Relaxed surfaces of ScPd6Sn (P4/mmm)

Miller indices refer to the conventional cell with roughly a = 5.7 Å, c = 4.0 Å. A slab's termination, or an adsorbate's site, needn't be the most stable one. Unless it was free, the lattice is the bulk crystal's, which may come from another functional.

A (201) slab with OH added as an adsorbate (1 H, 1 O, 24 Pd, 4 Sc and 4 Sn atoms), relaxed in RPBE with the first 16 atoms held:
34
Lattice="5.7348 0 0 0 9.9567 0 0 0 21.9483" pbc="T T F"
Pd 1.436 0.84 6.22
Pd 4.299 0.84 6.22
Pd 2.867 3.317 6.243
Pd 0 8.302 6.212
Sc 0 3.323 6.335
Pd 1.429 5.792 6.252
Pd 4.306 5.792 6.252
Sn 2.867 8.25 6.283
Pd 0 1.671 8.542
Sn 2.867 1.67 8.471
Sc 0 6.655 8.474
Pd 1.418 4.169 8.563
Pd 4.317 4.169 8.563
Pd 2.867 6.641 8.621
Pd 1.412 9.121 8.558
Pd 4.323 9.121 8.558
Pd 2.867 0.03 10.819
Sc 0 0.024 10.948
Pd 1.414 2.498 10.873
Pd 4.321 2.498 10.873
Pd 0 4.979 10.925
Sn 2.867 4.994 10.931
Pd 1.41 7.507 10.875
Pd 4.325 7.507 10.875
Pd 2.867 3.354 13.126
Pd 1.441 0.841 13.155
Pd 4.294 0.841 13.155
Pd 1.446 5.873 13.176
Pd 4.289 5.873 13.176
Pd 0 8.325 13.217
Sn 2.867 8.371 13.152
Sc 0 3.344 13.464
O 0 3.303 15.338
H 0 3.25 16.299

A (201) slab with OH added as an adsorbate (1 H, 1 O, 24 Pd, 4 Sc and 4 Sn atoms), relaxed in RPBE with the first 16 atoms held:
34
Lattice="5.7348 0 0 0 9.9567 0 0 0 21.9483" pbc="T T F"
Pd 1.436 0.84 6.22
Pd 4.299 0.84 6.22
Pd 2.867 3.317 6.243
Pd 0 8.302 6.212
Sc 0 3.323 6.335
Pd 1.429 5.792 6.252
Pd 4.306 5.792 6.252
Sn 2.867 8.25 6.283
Pd 0 1.671 8.542
Sn 2.867 1.67 8.471
Sc 0 6.655 8.474
Pd 1.418 4.169 8.563
Pd 4.317 4.169 8.563
Pd 2.867 6.641 8.621
Pd 1.412 9.121 8.558
Pd 4.323 9.121 8.558
Pd 2.864 0.041 10.817
Pd 1.432 2.523 10.885
Pd 4.32 2.516 10.885
Pd 5.717 4.994 10.911
Pd 1.402 7.52 10.868
Pd 4.312 7.505 10.897
Sc 5.73 0.035 10.956
Sn 2.862 5.002 10.951
Pd 4.284 0.85 13.163
Pd 1.417 0.869 13.174
Pd 2.79 3.348 13.182
Pd 1.423 5.893 13.16
Pd 4.275 5.939 13.21
Pd 0.014 8.361 13.223
Sn 2.86 8.391 13.159
Sc 5.719 3.349 13.272
O 4.704 3.976 14.838
H 4.364 4.054 15.737

A (201) slab (24 Pd, 4 Sc and 4 Sn atoms), relaxed in RPBE with the first 16 atoms held:
32
Lattice="5.7348 0 0 0 9.9567 0 0 0 21.9483" pbc="T T F"
Pd 1.436 0.84 6.22
Pd 4.299 0.84 6.22
Pd 2.867 3.317 6.243
Pd 0 8.302 6.212
Sc 0 3.323 6.335
Pd 1.429 5.792 6.252
Pd 4.306 5.792 6.252
Sn 2.867 8.25 6.283
Pd 0 1.671 8.542
Sn 2.867 1.67 8.471
Sc 0 6.655 8.474
Pd 1.418 4.169 8.563
Pd 4.317 4.169 8.563
Pd 2.867 6.641 8.621
Pd 1.412 9.121 8.558
Pd 4.323 9.121 8.558
Pd 2.867 0.027 10.827
Pd 1.42 2.5 10.878
Pd 4.315 2.5 10.878
Pd 0 5 10.901
Pd 1.412 7.507 10.888
Pd 4.323 7.507 10.888
Sc 0 0.017 10.965
Sn 2.867 5.001 10.965
Sc 0 3.343 13.107
Pd 1.43 0.874 13.184
Pd 4.305 0.874 13.184
Pd 2.867 3.353 13.189
Pd 1.437 5.826 13.214
Pd 4.298 5.826 13.214
Pd 0 8.323 13.23
Sn 2.867 8.37 13.165
